Relaxed surfaces of Ti3Nb2Zn2N4 (R-3m)

Miller indices refer to the conventional cell with roughly a = 3.0 Å, c = 49.1 Å. A slab's termination, or an adsorbate's site, needn't be the most stable one. Unless it was free, the lattice is the bulk crystal's, which may come from another functional.

A (0001) slab with O added as an adsorbate (12 N, 6 Nb, 1 O, 9 Ti and 6 Zn atoms), relaxed in r2SCAN with the first 27 atoms held:
34
Lattice="0 5.1807 0 -4.4866 2.5904 0 0 0 29.2143" pbc="T T F"
Zn 0 0 6.207
Zn -1.496 2.59 6.207
Zn -2.991 5.181 6.207
Nb -1.496 0.863 8.398
Nb -2.991 3.454 8.398
Nb 0 3.454 8.398
N -2.991 1.727 9.703
N 0 1.727 9.703
N -1.496 4.317 9.703
Ti 0 0 10.901
Ti -1.496 2.59 10.901
Ti -2.991 5.181 10.901
N -1.496 0.863 12.116
N -2.991 3.454 12.116
N 0 3.454 12.116
Ti -2.991 1.727 13.357
Ti 0 1.727 13.357
Ti -1.496 4.317 13.357
N 0 0 14.598
N -1.496 2.59 14.598
N -2.991 5.181 14.598
Ti -1.496 0.863 15.813
Ti -2.991 3.454 15.813
Ti 0 3.454 15.813
N -2.991 1.727 17.011
N 0 1.727 17.011
N -1.496 4.317 17.011
Nb -1.496 2.59 18.315
Nb -2.991 5.181 18.315
Nb 0 0 18.382
Zn -1.684 0.972 20.514
Zn -0.001 3.237 20.515
Zn -2.804 3.563 20.515
O -0.001 0 20.763

A (0001) slab (12 N, 6 Nb, 9 Ti and 6 Zn atoms), relaxed in r2SCAN with the first 27 atoms held:
33
Lattice="0 5.1807 0 -4.4866 2.5904 0 0 0 29.2143" pbc="T T F"
Zn 0 0 6.207
Zn -1.496 2.59 6.207
Zn -2.991 5.181 6.207
Nb -1.496 0.863 8.398
Nb -2.991 3.454 8.398
Nb 0 3.454 8.398
N -2.991 1.727 9.703
N 0 1.727 9.703
N -1.496 4.317 9.703
Ti 0 0 10.901
Ti -1.496 2.59 10.901
Ti -2.991 5.181 10.901
N -1.496 0.863 12.116
N -2.991 3.454 12.116
N 0 3.454 12.116
Ti -2.991 1.727 13.357
Ti 0 1.727 13.357
Ti -1.496 4.317 13.357
N 0 0 14.598
N -1.496 2.59 14.598
N -2.991 5.181 14.598
Ti -1.496 0.863 15.813
Ti -2.991 3.454 15.813
Ti 0 3.454 15.813
N -2.991 1.727 17.011
N 0 1.727 17.011
N -1.496 4.317 17.011
Nb -4.485 2.59 18.313
Nb -1.495 2.589 18.315
Nb -2.99 5.181 18.315
Zn -1.483 0.856 20.503
Zn -2.994 3.447 20.503
Zn -4.482 6.05 20.503

A (0001) slab with CO added as an adsorbate (1 C, 12 N, 6 Nb, 1 O, 9 Ti and 6 Zn atoms), relaxed in r2SCAN with the first 27 atoms held:
35
Lattice="0 5.1807 0 -4.4866 2.5904 0 0 0 29.2143" pbc="T T F"
Zn 0 0 6.207
Zn -1.496 2.59 6.207
Zn -2.991 5.181 6.207
Nb -1.496 0.863 8.398
Nb -2.991 3.454 8.398
Nb 0 3.454 8.398
N -2.991 1.727 9.703
N 0 1.727 9.703
N -1.496 4.317 9.703
Ti 0 0 10.901
Ti -1.496 2.59 10.901
Ti -2.991 5.181 10.901
N -1.496 0.863 12.116
N -2.991 3.454 12.116
N 0 3.454 12.116
Ti -2.991 1.727 13.357
Ti 0 1.727 13.357
Ti -1.496 4.317 13.357
N 0 0 14.598
N -1.496 2.59 14.598
N -2.991 5.181 14.598
Ti -1.496 0.863 15.813
Ti -2.991 3.454 15.813
Ti 0 3.454 15.813
N -2.991 1.727 17.011
N 0 1.727 17.011
N -1.496 4.317 17.011
Nb -1.478 2.601 18.328
Nb -3.009 5.191 18.331
Nb 0 5.16 18.329
Zn -1.494 0.87 20.472
Zn -2.988 3.448 20.472
Zn -0.011 3.455 20.555
C -0.015 3.455 22.519
O -0.02 3.455 23.66

A (0001) slab with CO added as an adsorbate (1 C, 12 N, 6 Nb, 1 O, 9 Ti and 6 Zn atoms), relaxed in r2SCAN with the first 27 atoms held:
35
Lattice="0 5.1807 0 -4.4866 2.5904 0 0 0 29.2143" pbc="T T F"
Zn 0 0 6.207
Zn -1.496 2.59 6.207
Zn -2.991 5.181 6.207
Nb -1.496 0.863 8.398
Nb -2.991 3.454 8.398
Nb 0 3.454 8.398
N -2.991 1.727 9.703
N 0 1.727 9.703
N -1.496 4.317 9.703
Ti 0 0 10.901
Ti -1.496 2.59 10.901
Ti -2.991 5.181 10.901
N -1.496 0.863 12.116
N -2.991 3.454 12.116
N 0 3.454 12.116
Ti -2.991 1.727 13.357
Ti 0 1.727 13.357
Ti -1.496 4.317 13.357
N 0 0 14.598
N -1.496 2.59 14.598
N -2.991 5.181 14.598
Ti -1.496 0.863 15.813
Ti -2.991 3.454 15.813
Ti 0 3.454 15.813
N -2.991 1.727 17.011
N 0 1.727 17.011
N -1.496 4.317 17.011
Nb -4.477 2.585 18.332
Nb -1.505 2.585 18.332
Nb -2.991 5.192 18.332
Zn -1.547 0.893 20.537
Zn -2.991 3.395 20.537
Zn -4.436 6.074 20.537
C -2.991 1.727 22.126
O -2.991 1.727 23.288
